Relaxed structures: amorphous Si54.5Al40.5Ti5 oxide

A learned potential made each cell by melting and quenching, and set its density. DFT then relaxed only the atoms.

A cell of the glass (Al12O52Si16Ti), relaxed in r2SCAN:
81
Lattice="10.4435 0 0 0 10.4435 0 0 0 10.4435" pbc="T T T"
O 7.254 0.189 0.274
O 1.277 1.358 0.538
Al 8.466 1.49 0.619
Al 9.614 4.28 1.14
Si 4.137 2.004 1.233
O 8.047 3.204 1.21
O 5.925 4.845 1.19
O 8.326 8.131 1.261
Si 1.685 7.394 1.439
O 3.808 0.438 1.453
O 2.066 5.849 1.571
O 5.714 2.226 1.672
Al 7.206 9.358 1.72
O 9.503 1.107 1.938
O 2.869 8.449 1.924
O 5.549 8.938 1.932
Si 0.558 1.675 1.965
O 3.227 3.076 1.958
O 0.482 3.366 1.988
Si 6.554 3.58 1.976
O 9.129 5.666 1.963
Si 4.087 9.485 2.214
Si 9.223 7.228 2.252
O 0.332 7.731 2.297
Al 2.11 4.325 2.421
O 1.372 1.025 3.189
O 7.731 9.863 3.374
O 6.541 3.811 3.567
O 8.605 7.424 3.779
O 4.055 9.981 3.838
O 2.148 4.54 4.083
Ti 2.233 0.021 4.44
Si 8.206 8.815 4.485
O 1.496 8.953 4.921
O 4.578 7.839 5.133
Si 6.593 4.19 5.169
Al 5.24 9.409 5.184
O 8.094 4.66 5.409
Al 1.876 5.187 5.598
O 5.56 5.371 5.577
O 0.353 6.245 5.6
O 6.969 8.786 5.603
O 9.337 8.833 5.755
O 2.311 0.998 5.892
Al 0.53 7.989 5.985
O 6.21 2.856 6.092
Si 4.612 6.588 6.13
O 5.159 0.389 6.189
Al 9.303 5.521 6.222
O 3.127 6.081 6.395
O 1.572 3.849 6.712
Si 5.495 1.723 7.005
Al 2.257 2.291 6.985
Al 8.085 8.395 7.053
O 8.598 6.745 7.422
O 5.284 7.227 7.527
O 4.026 2.503 7.572
O 9.766 4.547 7.605
O 0.826 7.943 7.685
O 7.894 9.531 8.304
O 6.324 1.269 8.36
O 1.134 2.115 8.399
Al 0.829 3.989 8.465
Al 8.925 5.504 8.829
O 3.208 8.361 8.772
Si 4.741 7.906 8.907
Si 1.602 8.507 8.962
Si 3.888 3.442 9.058
O 2.495 4.198 9.12
O 5.181 4.393 9.107
O 1.121 10.059 9.072
Si 6.753 10.305 9.114
O 5.505 9.3 9.256
Si 0.597 1.054 9.538
O 7.445 5.565 9.641
O 9.468 1.411 9.652
O 10.134 4.644 9.933
O 4.062 2.215 10.073
Si 5.929 5.444 10.114
O 5.088 6.836 10.083
O 1.261 7.726 10.334

A cell of the glass (Al12O52Si15Ti2), relaxed in r2SCAN:
81
Lattice="10.4176 0 0 0 10.4176 0 0 0 10.4176" pbc="T T T"
O 6.002 1.774 0.191
O 2.008 4.971 0.481
O 9.716 9.357 0.645
Al 3.689 4.598 0.724
Si 0.197 0.329 0.774
Al 0.354 5.28 0.873
O 0.022 7.013 0.968
O 6.654 7.261 1.166
O 4.197 0.102 1.255
O 4.483 5.915 1.423
O 9.664 1.341 1.621
O 4.019 3.223 1.732
O 1.341 9.931 1.775
O 10.182 4.017 1.85
Al 0.241 8.441 1.964
Si 5.819 6.343 2.166
Al 3.061 10.151 2.449
Si 9.824 2.658 2.541
O 6.689 4.992 2.586
O 8.361 2.982 3.324
O 2.9 1.254 3.431
Ti 4.174 2.858 3.432
O 9.063 5.737 3.547
O 5.549 7.171 3.51
O 3.406 8.805 3.455
Si 7.86 4.668 3.622
O 10.347 8.197 3.617
O 0.47 2.243 3.663
O 5.74 2.226 3.909
O 4.012 4.461 4.27
Al 7.318 1.819 4.429
Si 4.459 8.003 4.357
O 7.502 0.103 4.451
Si 1.634 1.473 4.451
Ti 9.404 7.148 4.704
O 1.162 0.09 5.055
O 7.49 4.532 5.16
O 7.876 8.009 5.176
O 3.729 6.917 5.319
O 5.376 9.023 5.253
Si 6.958 9.316 5.371
O 2.249 2.483 5.545
Si 3.659 5.334 5.592
O 2.122 4.968 5.953
O 7.991 2.155 6.057
O 10.3 3.555 6.118
O 10.205 6.624 6.239
Al 8.604 3.833 6.3
Si 1.43 3.597 6.421
Si 1.022 10.105 6.65
O 1.406 8.545 6.707
O 4.605 4.872 6.822
O 7.18 9.887 6.939
O 9.928 0.101 7.051
Al 8.403 0.805 7.072
O 2.064 0.528 7.499
Si 0.704 7.286 7.455
O 8.399 4.596 7.792
O 1.732 3.291 8.048
O 1.733 6.267 8.151
Si 5.086 4.725 8.349
O 5.969 3.347 8.473
O 10.194 7.917 8.586
O 7.641 1.161 8.699
Al 6.807 9.868 8.709
Al 2.053 1.592 8.817
O 5.843 6.032 8.873
Al 1.879 4.831 9.076
O 3.769 4.552 9.325
Si 8.799 4.707 9.301
O 5.233 10.098 9.275
O 7.619 8.501 9.424
Si 6.902 2.474 9.479
O 10.392 4.692 9.621
O 3.528 1.704 9.661
O 8.397 6.164 9.939
Al 6.798 6.987 9.903
O 0.812 1.071 9.956
Al 9.3 7.853 10.007
O 8.041 3.468 10.085
Si 4.675 0.798 10.317

A cell of the glass (Al12O52Si16Ti), relaxed in r2SCAN:
81
Lattice="10.4435 0 0 0 10.4435 0 0 0 10.4435" pbc="T T T"
O 3.554 10.316 0.119
O 10.194 6.427 0.336
O 8.41 0.272 0.523
Si 6.65 7.386 0.602
O 3.233 2.409 0.847
O 1.699 4.844 0.808
O 6.664 5.788 0.912
Al 9.984 0.734 1.124
Si 5.826 4.432 1.073
O 0.88 10.148 1.122
Al 2.317 9.305 1.201
Si 0.215 5.499 1.544
Al 2.971 3.817 1.745
O 9.688 4.24 1.815
O 4.422 4.825 1.885
O 6.513 3.299 1.998
O 6.697 8.082 2.05
O 10.036 1.805 2.462
O 2.982 8.485 2.583
O 0.379 6.247 2.931
Si 9.674 3.206 3.096
O 2.979 3.558 3.494
Si 6.673 2.979 3.59
Si 6.309 7.897 3.599
O 4.915 6.887 3.729
O 8.263 3.225 3.897
Al 4.178 4.999 3.941
Si 3.368 7.598 3.858
O 2.643 6.112 3.964
O 6.071 1.615 4.106
O 0.426 3.755 4.159
O 5.743 9.24 4.184
O 7.576 7.205 4.336
O 5.817 4.186 4.373
Al 0.807 5.585 4.51
Al 1.917 2.627 4.646
O 1.402 1.016 4.707
Al 5.715 0.247 5.146
O 3.138 8.27 5.308
O 9.735 6.166 5.715
Si 8.137 6.801 5.825
O 9.524 10.022 5.839
O 4.181 5.122 5.907
O 4.155 0.169 6.002
Al 0.547 0.421 6.066
O 2.671 3.004 6.17
Al 5.891 4.555 6.187
O 1.488 5.245 6.215
O 6.921 0.065 6.347
O 7.175 5.653 6.38
Si 3.249 9.414 6.468
Si 2.91 4.463 6.739
O 8.091 8.114 6.771
Si 8.25 9.76 6.768
O 1.648 9.62 6.967
O 0.203 1.725 7.192
Al 0.058 5.584 7.327
O 5.848 3.362 7.416
O 3.657 8.737 7.94
O 3.13 4.598 8.339
O 8.526 10.27 8.313
O 9.216 6.095 8.383
O 1.353 6.479 8.404
Si 0.582 2.265 8.616
O 0.549 3.946 8.62
Ti 1.521 8.295 8.569
Si 5.858 2.735 8.881
O 4.651 1.651 9.091
O 10.297 8.43 9.123
O 1.999 1.664 9.157
O 7.272 2.005 9.196
Al 1.795 4.992 9.383
Si 8.405 0.898 9.49
Si 9.336 7.144 9.582
Al 4.102 8.826 9.627
O 9.917 1.706 9.735
Si 3.356 1.449 10.027
O 5.58 3.858 10.04
O 7.967 7.705 10.171
O 5.373 7.907 10.228
O 2.467 8.185 10.178

A cell of the glass (Al12O52Si16Ti), relaxed in r2SCAN:
81
Lattice="10.4435 0 0 0 10.4435 0 0 0 10.4435" pbc="T T T"
Si 5.489 3.316 0.381
Si 3.525 0.758 0.511
O 10.303 10.224 0.542
O 4.631 1.941 0.619
O 5.138 7.008 0.569
O 0.824 5.213 0.667
Si 1.913 6.377 0.681
Al 9.882 8.39 0.879
O 1.203 7.835 1.091
O 2.102 1.188 1.184
O 3.838 9.744 1.17
O 9.308 3.6 1.272
Al 4.979 8.478 1.453
O 6.56 9.095 1.538
Si 10.098 4.956 1.746
Si 0.786 0.492 1.782
O 5.483 3.981 1.855
O 9.119 6.235 1.979
O 2.667 6.316 2.143
O 7.586 1.703 2.158
O 8.996 8.802 2.419
O 10.404 1.522 2.646
Al 9.024 2.554 2.712
Ti 2.306 7.961 2.784
Si 7.44 8.971 2.839
O 1.232 9.712 2.849
O 4.234 8.021 3.146
O 0.167 4.612 3.245
O 7.591 4.344 3.346
Si 5.985 3.974 3.365
Al 8.097 6.032 3.412
Si 7.006 1.353 3.598
O 6.964 7.457 3.582
O 6.882 10.191 3.841
O 5.86 2.441 4.013
O 0.921 7.487 4.011
O 5.238 5.212 4.099
Al 5.255 6.963 4.185
O 8.433 1.879 4.442
Al 0.387 9.215 4.405
Al 0.322 5.8 4.553
O 9.345 9.899 4.934
O 8.975 5.983 4.974
Si 9.019 0.856 5.62
O 1.383 9.678 5.721
O 1.328 5.364 5.794
O 4.967 7.154 5.892
O 10.426 1.497 6.322
O 6.719 5.172 6.483
Si 8.321 5.357 6.479
O 7.828 0.849 6.679
O 9.063 3.948 6.695
Al 5.034 5.593 6.847
Si 1.266 0.328 6.874
O 2.762 0.97 7.002
O 3.425 5.075 7.239
Si 1.795 5.03 7.299
Al 5.214 8.136 7.362
O 6.693 8.977 7.353
O 8.841 6.537 7.461
Al 10.184 2.951 7.552
O 1.314 3.557 7.746
O 3.894 9.15 7.699
Si 6.992 0.028 7.848
Si 3.919 0.283 7.968
O 5.499 0.783 7.952
O 0.506 10.4 8.236
O 0.879 6.066 8.267
O 5.174 6.623 8.391
Si 9.774 6.304 8.789
O 8.001 0.016 9.111
O 9.563 2.241 9.103
Al 9.676 0.438 9.331
O 3.268 0.58 9.401
O 9.142 4.965 9.445
Si 4.555 6.1 9.837
O 9.654 7.559 9.82
O 4.768 4.497 9.93
O 2.933 6.365 9.913
Al 8.597 3.452 10.029
O 6.931 3.097 10.175

A cell of the glass (Al10O49Si15Ti2), relaxed in r2SCAN:
76
Lattice="10.2322 0 0 0 10.2322 0 0 0 10.2322" pbc="T T T"
Si 6.555 5.829 0.109
O 1.22 9.783 0.103
Si 0.497 8.324 0.219
O 9.151 8.27 0.233
Al 7.494 8.838 0.42
Si 9.538 5.102 0.485
O 8.027 5.639 0.747
O 2.964 1.343 0.787
O 5.45 2.122 0.785
Al 1.333 2.562 0.791
O 3.858 8.676 0.79
O 9.756 3.56 0.94
O 5.458 5.198 1.059
Ti 2.555 9.801 1.347
O 2.508 3.77 1.407
O 0.354 5.838 1.471
O 1.289 8.044 1.704
Ti 3.928 4.625 2.01
O 7.052 9.013 2.029
O 0.567 1.686 2.235
O 7.536 2.489 2.347
Si 5.935 2.257 2.359
Al 9.231 2.76 2.432
Si 1.366 6.567 2.513
O 2.916 6.104 2.586
O 4.975 3.467 2.97
O 5.597 0.918 3.184
O 2.417 9.958 3.337
Al 6.382 9.639 3.437
Al 1.355 1.186 3.757
O 9.684 3.435 3.976
O 0.767 6.583 4.01
O 2.639 2.073 4.498
O 5.108 8.791 4.507
Al 3.395 9.23 4.735
O 7.547 9.333 4.818
O 10.092 1.045 4.868
Si 9.461 2.593 5.317
Si 1.001 7.411 5.416
O 2.529 7.921 5.435
O 10.228 8.63 5.394
O 7.863 2.231 5.451
Al 9.095 9.867 5.553
Si 3.526 1.92 5.827
O 5.119 2.292 5.806
Al 6.318 8.488 5.822
O 3.547 0.219 6.133
Si 6.595 2.675 6.38
O 6.708 4.28 6.479
O 6.401 6.923 6.535
O 10.199 3.101 6.638
O 0.638 6.504 6.765
O 2.779 2.647 7.019
O 6.062 9.735 7.096
O 8.65 10.208 7.19
Si 6.068 5.533 7.259
O 4.455 5.268 7.399
Al 4.381 9.981 7.696
O 6.858 1.892 7.786
Al 1.287 3.05 7.778
Si 7.293 0.321 7.956
O 1.977 4.921 8.292
Si 0.801 6.131 8.318
O 4.154 8.432 8.41
Si 3.59 4.942 8.718
O 4.332 0.998 8.83
O 6.618 5.398 8.792
O 9.853 5.345 9.124
O 1.119 2.457 9.34
O 1.144 7.404 9.256
O 3.952 3.543 9.435
O 7.204 10.041 9.456
O 3.736 6.239 9.725
Si 4.421 7.729 9.805
Si 4.186 2.013 10.034
O 6.095 7.481 10.174

A cell of the glass (Al12O52Si16Ti), relaxed in r2SCAN:
81
Lattice="10.4435 0 0 0 10.4435 0 0 0 10.4435" pbc="T T T"
O 4.098 8.035 0.024
Al 4.373 2.768 0.109
O 6.691 8.791 0.07
Al 8.587 8.483 0.172
O 0.776 1.098 0.314
Al 9.612 0.508 0.602
O 1.877 6.743 0.768
O 8.735 6.808 0.791
O 5.392 3.922 0.938
Si 6.565 4.989 0.925
O 5.916 6.445 0.918
Si 5.473 7.98 0.859
Si 0.998 5.435 1.215
O 4.295 1.508 1.267
O 9.596 9.318 1.437
O 8.69 1.674 1.476
O 1.975 4.215 1.704
O 5.381 8.582 2.329
O 7.413 4.975 2.437
O 0.08 5.721 2.512
Al 8.892 6.209 2.488
Si 4.902 1.608 2.752
O 6.454 2.082 2.795
Si 7.984 1.493 2.91
Al 9.234 9.2 3.175
Al 2.195 3.611 3.317
O 8.449 7.624 3.447
O 8.023 10.406 3.363
O 4.817 0.305 3.64
O 3.833 2.638 3.612
Si 5.093 9.167 3.826
O 8.778 2.327 4.067
Si 6.99 4.974 4.11
O 0.942 2.825 4.202
O 6.205 6.312 4.434
O 3.705 8.61 4.384
O 10.44 9.235 4.425
O 2.911 4.719 4.538
O 5.973 3.862 4.712
O 8.496 5.124 4.662
Al 7.325 7.556 4.862
O 6.296 8.921 4.867
Si 10.081 2.386 5.026
Ti 4.372 3.396 5.324
O 10.396 0.993 5.84
Si 2.294 5.421 5.919
Si 0.173 9.831 5.886
O 0.716 5.595 6.004
Al 3.284 8.406 5.999
O 9.651 3.431 6.233
Al 9.439 5.321 6.211
O 3.048 6.747 6.308
O 8.387 7.057 6.327
O 1.668 9.383 6.501
O 5.081 2.302 6.594
O 3.074 4.194 6.841
O 9.68 9.195 7.052
O 3.869 9.236 7.446
Si 8.538 8.167 7.538
O 7.17 8.93 7.792
O 7.486 2.725 7.88
Al 9.173 3.216 7.94
Si 5.951 2.291 8.016
O 9.153 5.031 8.124
Si 2.422 9.548 8.059
O 2.07 0.589 8.554
Al 3.357 4.221 8.574
O 0.131 2.492 8.663
O 5.891 0.932 8.896
O 4.95 3.343 8.888
O 8.95 7.409 8.999
O 1.977 8.324 9.052
Al 6.931 10.005 9.133
O 3.199 5.817 9.182
Si 1.349 1.784 9.437
O 2.655 2.889 9.657
Si 9.032 5.762 9.735
O 8.617 10.155 9.761
Si 2.796 7.192 9.948
O 7.688 4.846 10.191
O 0.012 5.159 10.341
